Relaxed structures from a DFT study of Co(CO)3(NO) adsorbed on bare CoSi2(111), ending in a Si-Co-Si trilayer

They can include metastable forms and reference structures, such as a clean host or a free molecule. Learned potentials proposed many of the starting structures, and made any amorphous part.

A slab (C3Co28NO4Si54), relaxed in r2SCAN+rVV10 with the first 27 atoms held:
90
Lattice="11.2586 0 0 -5.6293 9.7502 0 0 0 29" pbc="T T F"
Si 0 0 5
Si 3.753 0 5
Si 7.506 0 5
Si -1.876 3.25 5
Si 1.876 3.25 5
Si 5.629 3.25 5
Si -3.753 6.5 5
Si 0 6.5 5
Si 3.753 6.5 5
Co 0 2.167 5.766
Co 3.753 2.167 5.766
Co 7.506 2.167 5.766
Co -1.876 5.417 5.766
Co 1.876 5.417 5.766
Co 5.629 5.417 5.766
Co -3.753 8.667 5.766
Co 0 8.667 5.766
Co 3.753 8.667 5.766
Si 1.876 1.083 6.532
Si 5.629 1.083 6.532
Si 9.382 1.083 6.532
Si 0 4.333 6.532
Si 3.753 4.333 6.532
Si 7.506 4.333 6.532
Si -1.876 7.583 6.532
Si 1.876 7.583 6.532
Si 5.629 7.583 6.532
Si 0.018 2.15 8.029
Si 3.748 2.161 8.03
Si 7.503 2.156 8.025
Si -1.865 5.407 8.042
Si 1.864 5.392 8.05
Si 5.642 5.404 8.048
Si -3.754 8.685 8.038
Si -0.006 8.679 8.033
Si 3.732 8.7 8.043
Co 5.622 1.083 8.829
Co 3.751 4.33 8.833
Co -1.873 7.592 8.832
Co 1.858 7.578 8.823
Co 5.612 7.608 8.811
Co 1.891 1.08 8.862
Co 9.387 1.116 8.877
Co -0.003 4.295 8.893
Co 7.533 4.309 8.88
Si 7.492 6.515 9.521
Si 0.006 0.017 9.641
Si 7.499 -0.001 9.596
Si 5.621 3.237 9.626
Si -0.008 6.491 9.581
Si 3.742 6.504 9.572
Si -1.873 3.245 9.681
Si 1.902 3.239 9.656
Si -1.86 9.742 9.655
Si 1.951 1.075 11.146
Si 5.604 1.078 11.098
Si 3.79 4.32 11.107
Si -1.866 7.58 11.124
Si 1.831 7.566 11.099
Si 5.596 7.63 11.096
Si 9.393 1.122 11.178
Si -0.008 4.231 11.179
Si 7.495 4.277 11.165
Co 7.43 6.521 11.774
Co 0.018 0.019 11.943
Co 5.627 3.238 11.933
Co -0.064 6.379 11.923
Co 3.742 6.529 11.853
Co 1.879 9.746 11.864
Co 1.916 3.288 11.975
Co -1.812 9.685 11.996
Co -1.852 3.226 12.374
Si 5.595 5.429 12.515
Si -2.105 5.503 12.506
Si 3.76 8.678 12.536
Si 0.13 2.106 12.611
Si 3.769 2.124 12.625
Si 7.4 2.084 12.575
Si -3.753 8.662 12.561
Si 2.015 5.464 12.692
Si 0.108 8.652 12.716
N 0.706 6.359 13.618
C 9.222 2.824 14.07
Co -0.625 5.108 14.059
O 0.672 7.675 14.097
C -1.759 5.924 15.099
O 9.076 2.47 15.163
C 0.315 4.114 15.228
O -2.418 6.478 15.852
O 0.839 3.549 16.067

A slab (C3Co28NO4Si54), relaxed in r2SCAN+rVV10 with the first 27 atoms held:
90
Lattice="11.2586 0 0 -5.6293 9.7502 0 0 0 29" pbc="T T F"
Si 0 0 5
Si 3.753 0 5
Si 7.506 0 5
Si -1.876 3.25 5
Si 1.876 3.25 5
Si 5.629 3.25 5
Si -3.753 6.5 5
Si 0 6.5 5
Si 3.753 6.5 5
Co 0 2.167 5.766
Co 3.753 2.167 5.766
Co 7.506 2.167 5.766
Co -1.876 5.417 5.766
Co 1.876 5.417 5.766
Co 5.629 5.417 5.766
Co -3.753 8.667 5.766
Co 0 8.667 5.766
Co 3.753 8.667 5.766
Si 1.876 1.083 6.532
Si 5.629 1.083 6.532
Si 9.382 1.083 6.532
Si 0 4.333 6.532
Si 3.753 4.333 6.532
Si 7.506 4.333 6.532
Si -1.876 7.583 6.532
Si 1.876 7.583 6.532
Si 5.629 7.583 6.532
Si 3.76 2.15 8.038
Si 0.007 2.159 8.045
Si 7.496 2.171 8.047
Si -1.891 5.438 8.044
Si 1.905 5.411 8.037
Si 5.643 5.43 8.033
Si -3.749 8.654 8.034
Si -0.012 8.656 8.044
Si 3.759 8.656 8.043
Co 5.617 1.071 8.849
Co 9.388 1.079 8.846
Co 0.006 4.346 8.819
Co 3.794 4.321 8.839
Co 1.879 7.566 8.827
Co 5.64 7.578 8.847
Co 1.888 1.065 8.852
Co 7.497 4.354 8.854
Co -1.893 7.591 8.875
Si 1.89 3.251 9.517
Si 5.651 3.229 9.645
Si -1.874 3.26 9.557
Si -0.008 6.511 9.625
Si 3.764 6.491 9.612
Si -5.618 9.732 9.633
Si 1.875 9.732 9.584
Si 3.756 0.003 9.682
Si 7.498 6.503 9.688
Si 1.868 1.045 11.149
Si 9.419 1.042 11.138
Si 5.654 1.051 11.139
Si 3.804 4.296 11.112
Si 7.511 4.343 11.139
Si -0.003 4.363 11.111
Si 1.884 7.541 11.116
Si 5.625 7.587 11.128
Si -1.919 7.605 11.177
Co 1.862 3.249 11.765
Co -1.853 3.255 11.822
Co 3.767 6.444 11.904
Co -0.024 6.513 11.922
Co 1.896 9.692 11.856
Co 5.64 9.723 11.946
Co 3.764 0.064 12.019
Co 5.72 3.17 12.015
Co 7.437 6.457 12.027
Si 7.623 2.072 12.488
Si 0.012 2.172 12.51
Si -1.872 5.416 12.547
Si 1.853 5.416 12.515
Si 3.746 8.616 12.566
Si -3.731 8.659 12.645
Si 0.012 8.658 12.576
Si 3.668 2.263 12.668
Si 5.53 5.416 12.784
N 5.304 3.82 13.732
O 4.001 3.302 14.046
Co 6.749 2.837 14.531
C 8.16 1.905 15
C 7.422 4.313 15.28
O 9.057 1.32 15.404
C 5.659 1.704 15.411
O 7.847 5.178 15.889
O 5.04 0.997 16.054

A slab (C3Co28NO4Si54), relaxed in r2SCAN+rVV10 with the first 27 atoms held:
90
Lattice="11.2586 0 0 -5.6293 9.7502 0 0 0 29" pbc="T T F"
Si 0 0 5
Si 3.753 0 5
Si 7.506 0 5
Si -1.876 3.25 5
Si 1.876 3.25 5
Si 5.629 3.25 5
Si -3.753 6.5 5
Si 0 6.5 5
Si 3.753 6.5 5
Co 0 2.167 5.766
Co 3.753 2.167 5.766
Co 7.506 2.167 5.766
Co -1.876 5.417 5.766
Co 1.876 5.417 5.766
Co 5.629 5.417 5.766
Co -3.753 8.667 5.766
Co 0 8.667 5.766
Co 3.753 8.667 5.766
Si 1.876 1.083 6.532
Si 5.629 1.083 6.532
Si 9.382 1.083 6.532
Si 0 4.333 6.532
Si 3.753 4.333 6.532
Si 7.506 4.333 6.532
Si -1.876 7.583 6.532
Si 1.876 7.583 6.532
Si 5.629 7.583 6.532
Si -0.003 2.137 8.039
Si 7.515 2.162 8.033
Si -1.894 5.4 8.037
Si 1.895 5.418 8.037
Si 5.64 5.415 8.032
Si -3.787 8.639 8.043
Si 0.021 8.678 8.041
Si 3.776 8.688 8.028
Si 3.757 2.176 8.051
Co 1.868 1.052 8.833
Co 5.635 1.081 8.847
Co 0 4.31 8.822
Co 7.505 4.319 8.841
Co -1.886 7.585 8.81
Co 9.393 1.093 8.859
Co 3.763 4.355 8.887
Co 1.919 7.596 8.855
Co 5.605 7.561 8.887
Si -0.003 6.502 9.446
Si 1.876 3.224 9.536
Si 7.517 0.013 9.632
Si 5.642 3.242 9.645
Si 7.51 6.49 9.621
Si -1.87 9.739 9.59
Si -1.879 3.257 9.656
Si 3.765 6.495 9.698
Si 5.619 9.735 9.662
Si 1.888 1.007 11.124
Si 5.638 1.105 11.128
Si 9.373 1.131 11.146
Si -0.004 4.291 11.132
Si 7.52 4.304 11.116
Si -1.854 7.538 11.094
Si 1.977 7.62 11.133
Si 3.803 4.349 11.179
Si 5.617 7.559 11.195
Co 0.121 6.453 11.713
Co 1.896 3.171 11.797
Co 7.484 0.002 11.939
Co -3.722 6.477 11.911
Co -1.85 9.684 11.884
Co 5.638 3.245 11.958
Co -1.858 3.32 11.999
Co 5.62 9.742 11.966
Co 3.769 6.528 12.28
Si 3.76 2.111 12.519
Si 1.9 5.242 12.46
Si 0 2.151 12.571
Si 7.535 2.175 12.617
Si 5.722 5.382 12.584
Si -3.757 8.649 12.567
Si -0.018 8.667 12.637
Si 3.739 8.772 12.618
Si -1.808 5.519 12.707
N 0.088 7.07 13.516
O -1.042 6.389 14.041
Co 2.02 6.621 14.231
C 3.927 6.605 14.209
O 4.743 6.656 15.056
C 1.677 5.21 15.194
C 2.003 7.938 15.456
O 1.474 4.322 15.885
O 1.952 8.718 16.283

A slab (C3Co28NO4Si54), relaxed in r2SCAN+rVV10 with the first 27 atoms held:
90
Lattice="11.2586 0 0 -5.6293 9.7502 0 0 0 29" pbc="T T F"
Si 0 0 5
Si 3.753 0 5
Si 7.506 0 5
Si -1.876 3.25 5
Si 1.876 3.25 5
Si 5.629 3.25 5
Si -3.753 6.5 5
Si 0 6.5 5
Si 3.753 6.5 5
Co 0 2.167 5.766
Co 3.753 2.167 5.766
Co 7.506 2.167 5.766
Co -1.876 5.417 5.766
Co 1.876 5.417 5.766
Co 5.629 5.417 5.766
Co -3.753 8.667 5.766
Co 0 8.667 5.766
Co 3.753 8.667 5.766
Si 1.876 1.083 6.532
Si 5.629 1.083 6.532
Si 9.382 1.083 6.532
Si 0 4.333 6.532
Si 3.753 4.333 6.532
Si 7.506 4.333 6.532
Si -1.876 7.583 6.532
Si 1.876 7.583 6.532
Si 5.629 7.583 6.532
Si -0.003 2.198 8.049
Si 3.754 2.166 8.036
Si 7.515 2.171 8.036
Si -1.873 5.408 8.027
Si 1.879 5.41 8.03
Si 5.636 5.413 8.036
Si 0.003 8.659 8.034
Si -3.733 8.651 8.05
Si 3.74 8.655 8.052
Co 1.868 1.087 8.822
Co 5.641 1.081 8.825
Co 9.387 1.086 8.838
Co 3.756 4.331 8.831
Co 7.514 4.331 8.836
Co 5.633 7.578 8.835
Co 0.004 4.365 8.882
Co -1.848 7.555 8.867
Co 1.856 7.563 8.876
Si 1.882 3.25 9.637
Si 5.636 3.248 9.62
Si -1.871 3.251 9.646
Si -3.746 6.495 9.639
Si 3.758 6.495 9.639
Si -5.626 9.747 9.628
Si -1.876 9.745 9.594
Si 1.88 9.748 9.612
Si 0.006 6.5 9.717
Si 1.873 1.092 11.113
Si 5.635 1.095 11.105
Si 9.388 1.078 11.137
Si 3.786 4.322 11.109
Si 7.495 4.321 11.119
Si 5.635 7.572 11.127
Si 0.017 4.358 11.185
Si -1.84 7.561 11.17
Si 1.877 7.56 11.175
Co 3.732 0.001 11.85
Co -1.86 3.25 11.94
Co 1.897 3.244 11.935
Co 5.629 3.24 11.924
Co -3.742 6.501 11.935
Co 3.764 6.492 11.936
Co -5.619 9.748 11.928
Co 1.872 9.73 11.9
Co 0.02 6.521 12.284
Si 3.772 2.125 12.605
Si 0.015 2.153 12.591
Si 7.508 2.167 12.569
Si -1.958 5.367 12.604
Si 1.982 5.352 12.598
Si 5.647 5.406 12.603
Si -3.756 8.672 12.556
Si 3.767 8.673 12.574
Si -0.051 8.814 12.644
C 0.119 6.481 14.015
Co -1.602 9.732 14.448
C 5.598 0.419 15.112
C 3.077 1.33 15.117
N -2.214 8.353 15.126
O 0.18 6.463 15.168
O 6.552 0.685 15.684
O 2.493 2.092 15.738
O -2.581 7.535 15.843

A slab (C3Co28NO4Si54), relaxed in rev-vdW-DF2 with the first 27 atoms held:
90
Lattice="11.3464 0 0 -5.6732 9.8263 0 0 0 29.2262" pbc="T T F"
Si 0 0 5.039
Si 3.782 0 5.039
Si 7.564 0 5.039
Si -1.891 3.275 5.039
Si 1.891 3.275 5.039
Si 5.673 3.275 5.039
Si -3.782 6.551 5.039
Si 0 6.551 5.039
Si 3.782 6.551 5.039
Co 0 2.184 5.811
Co 3.782 2.184 5.811
Co 7.565 2.184 5.811
Co -1.891 5.459 5.811
Co 1.891 5.459 5.811
Co 5.673 5.459 5.811
Co -3.782 8.735 5.811
Co 0 8.735 5.811
Co 3.782 8.735 5.811
Si 1.891 1.091 6.583
Si 5.673 1.091 6.583
Si 9.455 1.091 6.583
Si 0 4.367 6.583
Si 3.782 4.367 6.583
Si 7.564 4.367 6.583
Si -1.891 7.642 6.583
Si 1.891 7.642 6.583
Si 5.673 7.642 6.583
Si 0.009 2.18 8.106
Si 3.788 2.164 8.1
Si 7.554 2.19 8.111
Si 1.924 5.448 8.099
Si -1.907 5.484 8.107
Si 5.685 5.472 8.095
Si -3.779 8.72 8.093
Si -0.011 8.72 8.106
Si 3.787 8.722 8.104
Co 1.903 1.07 8.917
Co 5.661 1.076 8.918
Co 9.461 1.089 8.917
Co 3.827 4.348 8.916
Co 0.006 4.386 8.887
Co 7.553 4.389 8.931
Co 1.893 7.62 8.898
Co 5.683 7.638 8.916
Co -1.907 7.655 8.954
Si -1.887 3.288 9.638
Si 1.902 3.274 9.615
Si 5.695 3.251 9.74
Si 3.794 6.538 9.7
Si -0.008 6.563 9.719
Si -5.66 9.808 9.717
Si 1.892 9.805 9.667
Si 3.784 0.007 9.776
Si 7.558 6.556 9.777
Si 9.499 1.049 11.228
Si 1.877 1.058 11.227
Si 5.704 1.053 11.228
Si 3.835 4.322 11.212
Si 0.001 4.401 11.198
Si 7.563 4.378 11.241
Si 1.905 7.591 11.209
Si 5.668 7.651 11.214
Si -1.935 7.675 11.279
Co -1.865 3.282 11.916
Co 1.872 3.275 11.88
Co 3.802 6.488 12.008
Co -0.025 6.571 12.034
Co 1.918 9.76 11.953
Co 3.796 0.086 12.134
Co 5.764 3.177 12.126
Co 7.494 6.512 12.131
Co 5.686 9.797 12.05
Si 7.691 2.083 12.609
Si 0.013 2.189 12.653
Si -1.886 5.457 12.681
Si 1.867 5.458 12.666
Si 0.013 8.733 12.719
Si 3.78 8.681 12.705
Si 3.677 2.296 12.825
Si -3.753 8.736 12.783
Si 5.581 5.471 12.925
N 5.356 3.851 13.849
O 4.038 3.381 14.186
Co 6.807 2.859 14.664
C 8.228 1.92 15.121
C 7.481 4.341 15.422
O 9.133 1.331 15.527
C 5.712 1.732 15.565
O 7.915 5.206 16.043
O 5.098 1.022 16.225

A slab (C3Co28NO4Si54), relaxed in vdW-DF2 with the first 27 atoms held:
90
Lattice="11.6053 0 0 -5.8027 10.0505 0 0 0 29.8932" pbc="T T F"
Si 0 0 5.154
Si 3.869 0 5.154
Si 7.737 0 5.154
Si -1.934 3.35 5.154
Si 1.934 3.35 5.154
Si 5.802 3.35 5.154
Si -3.869 6.7 5.154
Si 0 6.7 5.154
Si 3.869 6.7 5.154
Co 0 2.234 5.944
Co 3.869 2.234 5.944
Co 7.737 2.234 5.944
Co -1.934 5.584 5.944
Co 1.934 5.584 5.944
Co 5.802 5.584 5.944
Co -3.869 8.934 5.944
Co 0 8.934 5.944
Co 3.869 8.934 5.944
Si 1.934 1.116 6.733
Si 5.802 1.116 6.733
Si 9.671 1.116 6.733
Si 0 4.466 6.733
Si 3.869 4.466 6.733
Si 7.737 4.466 6.733
Si -1.934 7.817 6.733
Si 1.934 7.817 6.733
Si 5.802 7.817 6.733
Si 0.004 2.233 8.281
Si 3.86 2.207 8.292
Si 7.751 2.241 8.289
Si -1.916 5.615 8.275
Si 1.906 5.555 8.274
Si 5.804 5.595 8.284
Si -3.862 8.918 8.272
Si 0.011 8.888 8.286
Si 3.865 8.932 8.289
Co 1.933 1.091 9.117
Co 5.81 1.079 9.113
Co -0.026 4.457 9.142
Co 3.851 4.465 9.092
Co 7.763 4.504 9.113
Co 1.939 7.769 9.114
Co 5.805 7.814 9.128
Co 9.675 1.129 9.155
Co -1.926 7.833 9.157
Si 5.798 3.356 9.769
Si 1.931 3.336 9.908
Si 3.883 6.676 9.948
Si 1.945 10.009 9.895
Si 3.868 0.01 9.997
Si 9.666 3.35 9.986
Si -3.861 6.719 9.982
Si -0.004 6.689 9.983
Si 5.808 10.037 9.965
Si 5.844 1.018 11.519
Si 1.891 1.072 11.474
Si 9.694 1.088 11.525
Si 3.91 4.39 11.458
Si -0.027 4.451 11.516
Si 7.787 4.533 11.461
Si 2 7.695 11.484
Si 5.806 7.844 11.48
Si -1.956 7.86 11.539
Co 5.954 3.229 12.092
Co 1.923 3.323 12.244
Co 1.963 9.908 12.23
Co 3.94 6.57 12.316
Co -0.002 6.706 12.349
Co 5.792 10.03 12.341
Co 3.87 0.101 12.396
Co 9.618 3.359 12.378
Co 7.697 6.684 12.377
Si 7.808 2.007 12.981
Si 0.021 2.232 13.02
Si -1.92 5.625 13.04
Si 1.924 5.562 13.027
Si 3.874 8.827 13.02
Si 3.861 2.379 13.127
Si -3.837 8.943 13.09
Si -0.03 8.923 13.054
Si 5.806 5.545 13.201
N 5.896 3.858 13.994
O 4.56 3.306 14.45
Co 7.463 3.063 15.096
C 9.019 2.331 15.646
C 6.372 1.826 15.952
C 7.672 4.65 16.049
O 9.953 1.813 16.081
O 5.771 1.037 16.531
O 7.788 5.603 16.68

A slab (C3Co28NO4Si54), relaxed in rev-vdW-DF2 with the first 27 atoms held:
90
Lattice="11.3464 0 0 -5.6732 9.8263 0 0 0 29.2262" pbc="T T F"
Si 0 0 5.039
Si 3.782 0 5.039
Si 7.564 0 5.039
Si -1.891 3.275 5.039
Si 1.891 3.275 5.039
Si 5.673 3.275 5.039
Si -3.782 6.551 5.039
Si 0 6.551 5.039
Si 3.782 6.551 5.039
Co 0 2.184 5.811
Co 3.782 2.184 5.811
Co 7.565 2.184 5.811
Co -1.891 5.459 5.811
Co 1.891 5.459 5.811
Co 5.673 5.459 5.811
Co -3.782 8.735 5.811
Co 0 8.735 5.811
Co 3.782 8.735 5.811
Si 1.891 1.091 6.583
Si 5.673 1.091 6.583
Si 9.455 1.091 6.583
Si 0 4.367 6.583
Si 3.782 4.367 6.583
Si 7.564 4.367 6.583
Si -1.891 7.642 6.583
Si 1.891 7.642 6.583
Si 5.673 7.642 6.583
Si -0.007 2.214 8.111
Si 3.783 2.183 8.098
Si 7.574 2.187 8.097
Si -1.889 5.449 8.09
Si 1.893 5.454 8.092
Si 5.68 5.457 8.098
Si -3.762 8.718 8.113
Si 0.004 8.727 8.096
Si 3.768 8.723 8.113
Co 1.88 1.095 8.892
Co 5.686 1.09 8.897
Co 9.458 1.092 8.912
Co 3.787 4.366 8.9
Co 7.571 4.364 8.908
Co -1.862 7.613 8.941
Co 1.872 7.623 8.947
Co 5.678 7.639 8.906
Co 0.002 4.4 8.957
Si -1.887 3.274 9.733
Si 1.896 3.274 9.718
Si 5.68 3.272 9.708
Si -3.776 6.546 9.726
Si 3.788 6.547 9.724
Si -5.673 9.824 9.719
Si -1.89 9.822 9.677
Si 1.894 9.822 9.714
Si 0.007 6.552 9.805
Si 1.884 1.1 11.204
Si 5.678 1.102 11.198
Si 9.454 1.083 11.229
Si 3.817 4.357 11.196
Si 7.55 4.354 11.212
Si 5.676 7.632 11.217
Si 0.015 4.4 11.283
Si -1.849 7.617 11.269
Si 1.888 7.619 11.267
Co 3.759 -0.001 11.947
Co -1.877 3.276 12.045
Co 1.908 3.269 12.031
Co 5.672 3.265 12.032
Co 3.794 6.546 12.038
Co -3.773 6.554 12.038
Co -5.667 9.823 12.038
Co 1.881 9.804 12.024
Co 0.022 6.575 12.405
Si 3.795 2.145 12.726
Si 0.011 2.17 12.718
Si 7.566 2.18 12.713
Si -1.978 5.409 12.739
Si 2.006 5.39 12.728
Si 5.688 5.449 12.737
Si -3.784 8.745 12.695
Si 3.792 8.744 12.72
Si -0.057 8.889 12.781
C 0.143 6.521 14.146
Co -1.71 9.792 14.587
C 2.873 1.235 15.217
C 5.499 0.556 15.256
O 0.219 6.492 15.306
N -2.23 8.36 15.266
O 6.429 0.919 15.83
O 2.191 1.954 15.806
O -2.595 7.525 15.982

A slab (C3Co28NO4Si54), relaxed in vdW-DF2 with the first 27 atoms held:
90
Lattice="11.6053 0 0 -5.8027 10.0505 0 0 0 29.8932" pbc="T T F"
Si 0 0 5.154
Si 3.869 0 5.154
Si 7.737 0 5.154
Si -1.934 3.35 5.154
Si 1.934 3.35 5.154
Si 5.802 3.35 5.154
Si -3.869 6.7 5.154
Si 0 6.7 5.154
Si 3.869 6.7 5.154
Co 0 2.234 5.944
Co 3.869 2.234 5.944
Co 7.737 2.234 5.944
Co -1.934 5.584 5.944
Co 1.934 5.584 5.944
Co 5.802 5.584 5.944
Co -3.869 8.934 5.944
Co 0 8.934 5.944
Co 3.869 8.934 5.944
Si 1.934 1.116 6.733
Si 5.802 1.116 6.733
Si 9.671 1.116 6.733
Si 0 4.466 6.733
Si 3.869 4.466 6.733
Si 7.737 4.466 6.733
Si -1.934 7.817 6.733
Si 1.934 7.817 6.733
Si 5.802 7.817 6.733
Si 3.869 2.225 8.277
Si 7.738 2.228 8.278
Si -0.006 2.261 8.293
Si -1.931 5.584 8.271
Si 1.941 5.575 8.268
Si 5.81 5.584 8.274
Si -3.836 8.916 8.293
Si 0.007 8.927 8.272
Si 3.851 8.918 8.29
Co 1.926 1.111 9.102
Co 5.806 1.105 9.117
Co 9.669 1.11 9.119
Co 3.877 4.462 9.098
Co 7.744 4.464 9.106
Co 5.812 7.819 9.107
Co 0.002 4.502 9.165
Co -1.896 7.799 9.173
Co 1.914 7.792 9.154
Si 1.941 3.343 9.944
Si 5.814 3.342 9.934
Si 3.881 6.697 9.947
Si 3.863 0 9.966
Si 9.673 3.343 9.959
Si -3.862 6.697 9.955
Si 1.933 10.042 9.963
Si 5.802 10.048 9.964
Si 0.011 6.703 10.078
Si 3.915 4.453 11.441
Si 1.921 1.119 11.47
Si 5.803 1.116 11.48
Si 9.654 1.101 11.498
Si 7.732 4.454 11.464
Si 1.941 7.779 11.532
Si 5.813 7.806 11.475
Si 0.012 4.51 11.551
Si -1.866 7.801 11.57
Co 3.828 0.017 12.315
Co -1.917 3.345 12.315
Co 1.94 3.344 12.298
Co 5.821 3.343 12.296
Co -3.847 6.704 12.308
Co 3.895 6.69 12.304
Co 1.911 10.006 12.323
Co 5.797 10.049 12.328
Co 0.046 6.721 12.74
Si 0.009 2.215 13.036
Si 7.746 2.224 13.033
Si 3.886 2.26 12.993
Si 2.095 5.493 13.03
Si 5.827 5.573 13.046
Si -3.907 8.931 13.012
Si 3.88 8.94 13.046
Si -2.032 5.518 13.052
Si -0.078 9.104 13.158
C 0.203 6.604 14.514
Co -1.618 9.828 15.149
C 2.983 1.058 15.682
O 0.304 6.529 15.67
C 5.73 0.455 15.824
N -2.157 8.346 15.756
O 2.213 1.766 16.166
O 6.672 0.853 16.355
O -2.561 7.44 16.377
